Relaxed structures: amorphous Sn62In25Ga8Zn5 oxide

A learned potential made each cell by melting and quenching, and DFT then relaxed it at 0 K.

A cell of the glass, with its volume free (Ga3In9O64Sn22Zn2), relaxed in r2SCAN+rVV10:
100
Lattice="10.8356 0 0 0 10.8356 0 0 0 10.8356" pbc="T T T"
O 6.587 10.289 0.096
O 0.256 10.756 0.201
O 4.192 0.094 0.477
O 8.872 1.123 0.476
In 0.858 5.839 0.471
In 2.23 0.153 0.578
In 7.89 8.673 0.649
O 2.276 2.289 0.705
O 2.956 6.345 0.831
Sn 8.418 4.841 1.234
O 0.833 7.476 1.74
In 4.769 5.749 1.83
Ga 2.587 8.125 1.799
Sn 10.071 0.337 1.932
O 6.394 1.429 1.933
O 9.531 9.215 1.905
Sn 5.431 10.402 1.877
O 4.531 8.334 1.966
O 0.792 4.461 2.143
O 6.854 5.514 2.283
O 2.011 9.87 2.321
O 9.467 6.043 2.512
Sn 2.094 3.05 2.584
O 6.897 9.168 2.586
O 8.982 3.412 2.692
O 0.725 1.273 2.853
O 3.592 4.419 3.04
O 3.292 1.614 3.203
Sn 10.38 7.82 3.153
O 8.871 0.494 3.501
Ga 2.091 0.2 3.704
In 7.572 2.205 3.708
O 4.522 10.337 3.721
Sn 10.386 4.574 3.784
O 2.784 7.774 3.794
O 5.101 6.412 3.867
Sn 4.674 8.375 4.116
In 7.353 6.381 4.17
O 8.748 7.968 4.263
Sn 7.838 9.756 4.32
O 5.821 3.193 4.372
O 1.057 3.341 4.516
O 0.338 6.36 4.469
O 0.454 9.122 4.574
In 4.671 1.447 4.797
O 6.659 0.493 4.858
Sn 4.496 4.705 4.87
O 8.777 4.99 5.014
O 6.484 8.336 5.196
Sn 1.734 7.403 5.39
O 2.666 0.592 5.481
O 6.203 5.456 5.888
O 8.138 2.433 5.997
O 3.585 3.274 5.987
O 2.899 5.863 6.02
O 4.144 8.547 6.14
O 8.623 10.238 6.177
O 0.117 0.95 6.252
Sn 1.552 2.309 6.269
Sn 10.578 9.791 6.433
Sn 7.721 4.287 6.567
O 5.317 1.388 6.833
Zn 3.123 10.114 6.811
Sn 7.291 0.797 6.91
O 1.589 8.732 6.866
O 9.916 7.924 7.023
O 0.758 4.078 7.168
Sn 5.863 8.189 7.212
O 6.329 10.036 7.753
Sn 2.392 5.149 7.876
Sn 4.648 2.802 8.02
O 7.236 6.943 7.982
O 2.66 2.204 8.078
O 6.521 3.738 8.073
O 8.911 5.032 8.109
O 0.166 10.118 8.429
O 4.129 4.62 8.598
O 2.645 6.953 8.683
O 2.94 10.236 8.687
O 8.054 1.216 8.794
Sn 9.121 7.48 8.768
Sn 10.362 3.985 8.933
Sn 1.521 8.67 9.006
O 5.002 8.226 9.063
O 10.77 2.094 9.211
In 6.66 5.354 9.422
In 4.948 10.332 9.426
Sn 9.73 0.337 9.564
O 5.343 1.676 9.577
O 1.4 4.563 9.611
O 0.135 7.239 9.623
O 8.806 9.277 9.688
Zn 1.857 2.55 9.767
Ga 3.865 7.166 10.132
O 8.136 6.708 10.594
O 5.299 6.105 10.701
O 2.596 8.705 10.732
Sn 6.974 1.664 10.779
O 7.263 3.706 10.82
O 9.953 4.656 10.792

A cell of the glass, with its volume free (Ga3In9O64Sn22Zn2), relaxed in r2SCAN+rVV10:
100
Lattice="10.8554 0 0 0 10.8554 0 0 0 10.8554" pbc="T T T"
O 7.304 9.636 0.129
O 2.96 0.464 0.173
O 9.497 4.897 0.214
O 9.839 10.428 0.191
Sn 3.108 8.781 0.344
Sn 0.881 0.031 0.45
O 5.519 1.304 0.467
O 7.089 6.867 0.495
O 1.303 3.706 0.615
O 4.009 5.231 0.596
Zn 9.825 3.048 0.738
In 4.904 3.353 0.775
Sn 1.851 5.669 1.026
O 4.718 9.365 1.333
O 8.247 2.056 1.445
Sn 8.991 6.468 1.41
O 2.713 7.333 1.679
O 0.366 1.468 1.779
In 6.538 8.471 1.829
In 4.159 0.411 1.953
O 1.859 9.822 1.965
O 3.528 2.42 2.243
O 0.049 6.2 2.288
Sn 1.633 2.978 2.491
O 8.596 8.173 2.464
O 6.043 3.812 2.564
O 2.396 4.84 2.823
O 5.665 6.792 2.937
Sn 7.354 2.278 3.131
O 10.527 3.381 3.091
O 8.455 5.366 3.059
In 3.696 6.442 3.386
O 5.639 1.26 3.455
Ga 10.514 1.343 3.6
O 6.668 9.622 3.62
Zn 4.547 3.048 3.826
O 3.617 10.476 3.849
Sn 10.345 5.184 3.942
O 10.758 10.34 3.921
O 8.73 1.056 4
Sn 6.661 5.401 4.036
In 8.734 9.639 3.979
Sn 1.76 9.6 4.134
O 1.445 1.871 4.232
O 2.657 7.822 4.556
O 4.699 4.91 4.691
O 7.229 3.463 4.75
Sn 5.36 10.517 4.776
O 1.205 5.283 5.168
O 7.115 6.635 5.485
O 3.995 2.504 5.623
O 0.333 8.308 5.618
O 9.527 4.665 5.661
O 6.533 0.797 5.996
O 2.125 10.574 5.981
Sn 2.212 1.736 6.145
O 8.446 9.558 6.084
Sn 1.767 6.984 6.244
Ga 7.047 2.542 6.307
O 5.237 9.418 6.46
Sn 4.247 4.365 6.649
O 0.274 2.151 6.729
Sn 0.246 4.26 6.798
O 3.629 6.259 6.811
Ga 10.058 9.069 6.855
O 2.344 3.722 7.256
O 8.513 2.451 7.378
O 5.992 3.662 7.35
In 7.615 6.859 7.398
O 0.439 6.162 7.547
Sn 6.946 10.311 7.466
O 2.579 8.294 7.564
O 0.092 10.411 7.794
Sn 4.596 8.003 8.003
O 2.803 1.152 8.061
Sn 2.065 10.11 8.129
O 9.368 8.01 8.228
O 5.696 6.211 8.35
Sn 9.995 1.39 8.371
O 6.662 8.551 8.38
O 8.625 5.452 8.481
O 8.568 10.698 8.664
O 6.206 0.884 8.771
O 10.836 3.87 8.773
In 7.681 3.696 8.948
O 4.003 9.873 8.985
In 1.858 3.128 9.442
Sn 10.382 5.888 9.411
Sn 4.36 0.963 9.54
O 0.682 1.367 9.714
O 3.877 2.915 9.76
O 8.906 2.25 9.913
O 1.407 6.097 10.044
O 4.204 7.545 9.994
Sn 8.918 9.052 9.952
O 1.521 9.328 10.039
O 6.393 4.226 10.419
Sn 5.532 6.045 10.38
In 7.544 0.825 10.724
O 9.838 7.455 10.703

A cell of the glass, with its volume free (Ga3In9O65Sn23Zn), relaxed in r2SCAN+rVV10:
101
Lattice="10.8983 0 0 0 10.8983 0 0 0 10.8983" pbc="T T T"
Sn 8.917 3.918 0.009
O 4.475 1.531 0.142
O 3.754 9.79 0.283
In 0.047 1.259 0.497
Zn 5.544 10.603 0.512
O 2.383 3.804 0.578
O 6.92 9.071 0.94
In 10.674 7.303 1.02
Sn 3.069 8.037 1.091
O 2.022 1.029 1.191
O 9.993 5.314 1.167
O 7.513 3.817 1.331
In 5.881 5.28 1.348
O 6.78 0.723 1.613
Sn 3.489 2.523 1.729
O 1.714 6.399 1.836
Sn 8.519 10.487 1.839
Sn 0.979 4.359 1.855
O 4.745 7.174 1.944
O 10.553 2.781 2.024
O 10.663 10.505 1.986
O 5.227 3.441 2.291
O 7.371 6.34 2.435
Sn 6.427 8.067 2.711
O 2.065 8.798 2.669
Sn 7.015 2.385 2.793
O 3.7 0.806 2.892
Sn 1.709 10.804 2.986
O 2.402 3.494 3.116
O 10.316 7.5 3.053
O 8.628 1.057 3.226
O 8.147 9.093 3.252
In 9.069 5.53 3.405
O 0.269 4.994 3.711
O 8.453 3.559 3.805
Sn 1.252 6.893 3.806
O 5.461 9.537 3.781
Sn 10.074 2.228 3.906
O 0.937 1.337 4.126
O 6.1 1.73 4.479
Sn 4.547 0.364 4.619
O 2.696 5.972 4.814
O 6.016 6.925 4.848
O 2.71 10.19 4.822
In 9.436 8.596 4.895
In 2.617 3.718 5.093
O 9.072 6.53 5.276
O 4.602 4.363 5.447
O 0.737 7.885 5.436
Ga 5.952 8.88 5.453
O 10.511 10.21 5.637
O 3.72 1.823 5.73
O 9.831 2.185 5.874
Sn 4.291 6.243 6.004
O 7.625 8.629 6.095
In 5.944 2.976 6.206
Sn 1.473 9.533 6.25
O 7.563 4.453 6.322
O 4.364 8.239 6.287
Sn 7.435 6.536 6.413
O 5.402 10.534 6.368
Ga 10.407 0.721 6.931
O 1.925 3.374 6.995
O 1.366 0.444 7.17
Sn 8.933 3.396 7.32
O 10.498 4.642 7.384
O 5.771 5.943 7.433
O 7.398 1.963 7.455
Sn 2.949 1.746 7.58
O 3.264 6.082 7.914
Sn 4.498 9.521 7.891
O 4.756 2.831 7.992
O 2.524 8.937 7.96
O 9.428 10.297 8.126
O 0.169 8.034 8.197
O 8.098 7.277 8.26
O 9.855 1.888 8.392
In 9.856 6.257 8.518
O 3.892 0.287 8.734
In 1.008 3.764 8.885
Sn 8.159 0.76 8.984
Sn 1.928 7.222 8.974
O 5.384 8.188 8.999
O 8.509 4.631 9.133
Sn 4.949 6.164 9.248
O 2.299 2.173 9.414
O 6.754 10.277 9.432
O 0.724 5.741 9.632
Sn 10.577 9.478 9.579
Sn 5.508 2.669 9.771
Sn 7.268 8.287 9.895
O 0.966 10.891 9.936
O 7.413 2.268 10.141
Ga 2.788 0.422 10.357
O 5.01 4.468 10.389
O 3.392 6.901 10.363
O 10.647 3.112 10.468
O 6.527 6.51 10.538
O 9.299 8.184 10.525
O 1.189 8.296 10.721
O 9.18 0.102 10.783

A cell of the glass, with its volume free (Ga3In9O64Sn22Zn2), relaxed in r2SCAN+rVV10:
100
Lattice="10.7709 0 0 0 10.7709 0 0 0 10.7709" pbc="T T T"
O 10.44 7.235 0.004
Sn 9.116 5.731 0.124
In 2.025 2.288 0.288
In 10.144 10.447 0.27
O 7.434 4.654 0.465
Sn 3.199 5.633 0.559
Sn 5.388 1.038 0.684
O 10.227 4.047 0.697
In 8.647 2.661 1.035
O 3.113 9.894 1.02
O 4.515 7.529 1.121
Sn 6.021 5.966 1.397
Ga 7.404 9.286 1.394
O 3.82 1.833 1.55
O 7.433 7.437 1.605
Sn 0.815 7.42 1.691
O 5.799 10.075 1.702
O 9.568 0.926 1.833
O 6.732 2.05 1.812
O 0.289 9.298 2.017
O 1.745 5.693 2.078
O 9.761 6.208 2.139
O 4.254 5.02 2.165
O 1.597 2.645 2.287
In 0.21 4.17 2.65
Sn 4.186 9.08 2.55
O 8.444 9.448 2.918
O 6.767 5.232 3.047
O 8.797 3.214 3.136
O 2.422 8.136 3.206
Sn 8.706 7.445 3.313
Sn 3.203 1.856 3.467
Sn 6.754 3.294 3.466
O 5.068 7.587 3.608
Sn 9.194 0.548 3.748
O 4.238 10.76 3.805
In 3.563 6.039 3.896
O 10.663 7.512 4.099
Sn 1.03 9.274 4.195
O 1.79 0.356 4.322
O 4.978 2.844 4.335
O 0.188 4.724 4.587
O 10.424 1.904 4.745
O 7.623 1.223 4.773
O 2.481 2.947 4.972
O 7.926 7.001 4.994
O 10.045 9.974 4.956
O 6.46 9.515 5.143
In 9.315 3.585 5.324
O 7.252 3.868 5.344
Sn 6.066 7.554 5.413
O 5.037 5.726 5.492
O 2.357 6.192 5.548
Sn 4.755 10.32 5.739
Sn 0.319 6.372 5.798
Sn 1.321 1.693 5.906
O 4.239 8.423 6.12
O 1.278 8.499 6.148
Sn 5.502 3.965 6.285
O 9.462 5.331 6.44
O 3.468 0.744 6.714
Sn 7.568 1.039 6.771
Ga 2.862 7.541 6.942
In 10.235 9.612 7.049
O 9.063 2.369 7.121
O 0.622 0.526 7.28
O 6.154 2.341 7.306
O 6.758 7.435 7.362
O 3.946 3.426 7.515
O 9.904 7.617 7.497
O 5.881 10.686 7.472
O 0.962 3.224 7.581
O 8.435 10.318 7.739
O 1.217 6.131 7.761
Sn 8.385 6.209 7.814
O 6.567 4.927 8.015
Sn 2.438 4.56 8.085
O 3.739 6.197 8.056
Sn 4.574 1.425 8.364
O 2.65 8.823 8.549
Ga 5.491 6.347 8.724
Zn 1.763 10.714 8.71
Sn 10.038 2.85 8.82
In 7.01 9.221 8.843
O 9.508 4.838 9.044
In 0.742 7.657 9.097
O 0.204 9.653 9.341
O 2.845 1.329 9.402
O 5.411 8.053 9.423
Zn 6.809 3.647 9.53
O 7.933 6.923 9.638
O 8.311 2.344 9.772
O 5.056 10.566 9.872
O 5.399 2.4 9.962
O 2.328 4.263 10.119
O 0.193 1.605 10.176
Sn 3.811 8.844 10.259
O 5.025 5.455 10.395
O 8.09 9.915 10.605
O 2.235 7.324 10.731

A cell of the glass, with its volume free (Ga3In9O64Sn22Zn2), relaxed in r2SCAN+rVV10:
100
Lattice="10.8197 0 0 0 10.8197 0 0 0 10.8197" pbc="T T T"
O 6.068 1.165 0.027
Sn 8.921 2.851 0.247
O 6.845 9.178 0.23
In 10.729 6.039 0.346
O 8.604 6.467 0.306
O 3.331 0.158 0.5
O 7.197 3.897 0.63
Sn 1.567 1.133 0.746
O 10.633 2.073 0.934
O 1.736 7.971 0.864
O 9.809 8.902 0.864
In 5.302 10.331 1.111
Sn 4.273 6.993 1.157
O 6.224 6.702 1.387
Sn 7.997 8.028 1.434
O 4.351 3.109 1.478
Sn 6.238 2.421 1.693
O 9.538 4.351 1.681
O 3.18 5.451 1.757
O 8.199 1.648 1.905
O 4.254 8.784 2.167
Sn 0.505 8.715 2.325
O 1.171 10.664 2.261
Zn 7.752 5.155 2.417
O 1.837 2.592 2.512
O 0.065 6.724 2.454
O 5.5 0.839 2.681
Sn 10.739 3.233 2.724
O 7.474 9.505 2.909
In 3.47 3.959 3.217
O 8.077 6.926 3.186
O 6.617 3.84 3.318
Sn 8.619 0.394 3.569
O 9.977 9.594 3.731
O 1.897 8.173 3.776
In 1.538 0.891 4.048
O 10.204 1.751 3.956
O 4.828 7.15 4.17
Sn 3.716 8.852 4.249
O 3.423 0.025 4.279
O 0.02 4.476 4.297
In 1.113 6.284 4.337
Sn 6.882 7.996 4.4
O 4.336 2.634 4.513
O 7.202 1.324 4.647
Sn 5.279 0.703 4.682
O 2.968 5.264 4.827
O 5.623 9.531 4.887
O 1.725 2.448 5.443
In 6.682 3.289 5.356
O 1.058 10.3 5.464
Ga 4.611 5.979 5.654
O 6.585 6.414 5.749
O 8.31 8.393 5.845
Sn 10.138 9.286 5.791
O 9.234 0.268 5.978
In 10.645 3.204 5.957
O 0.323 7.448 5.997
O 3.409 8.999 6.346
Sn 3.458 2.738 6.429
O 8.493 3.1 6.535
O 5.131 4.291 6.462
O 5.232 1.664 6.554
Sn 1.973 10.282 7.197
O 0.499 4.778 7.317
O 9.126 5.967 7.278
Sn 7.584 7.145 7.362
O 4.172 6.477 7.457
Ga 0.048 6.551 7.605
O 2.941 1.088 7.688
O 0.035 9.684 7.722
Sn 8.909 1.157 7.778
O 6.198 8.44 7.829
O 7.013 0.478 7.864
O 10.755 2.161 7.864
O 2.882 3.927 7.918
Sn 4.271 8.371 8.126
In 8.521 4.308 8.316
Ga 4.878 4.926 8.348
O 6.788 5.536 8.584
O 2.391 8.903 8.619
In 5.191 1.362 8.791
O 8.486 8.361 8.799
Sn 1.069 3.64 8.897
O 4.935 10.154 9.111
O 8.162 2.485 9.236
Sn 7.067 9.808 9.174
O 4.911 3.313 9.35
O 0.147 7.268 9.327
O 8.994 10.804 9.506
Sn 10.206 9.181 9.616
O 10.043 4.23 9.846
O 2.194 2.484 10.23
O 1.693 5.01 10.314
O 4.634 5.615 10.253
O 4.185 8.116 10.31
O 0.918 10.456 10.262
Zn 6.768 5.662 10.591
Sn 2.588 9.306 10.552
Sn 3.48 4.06 10.78
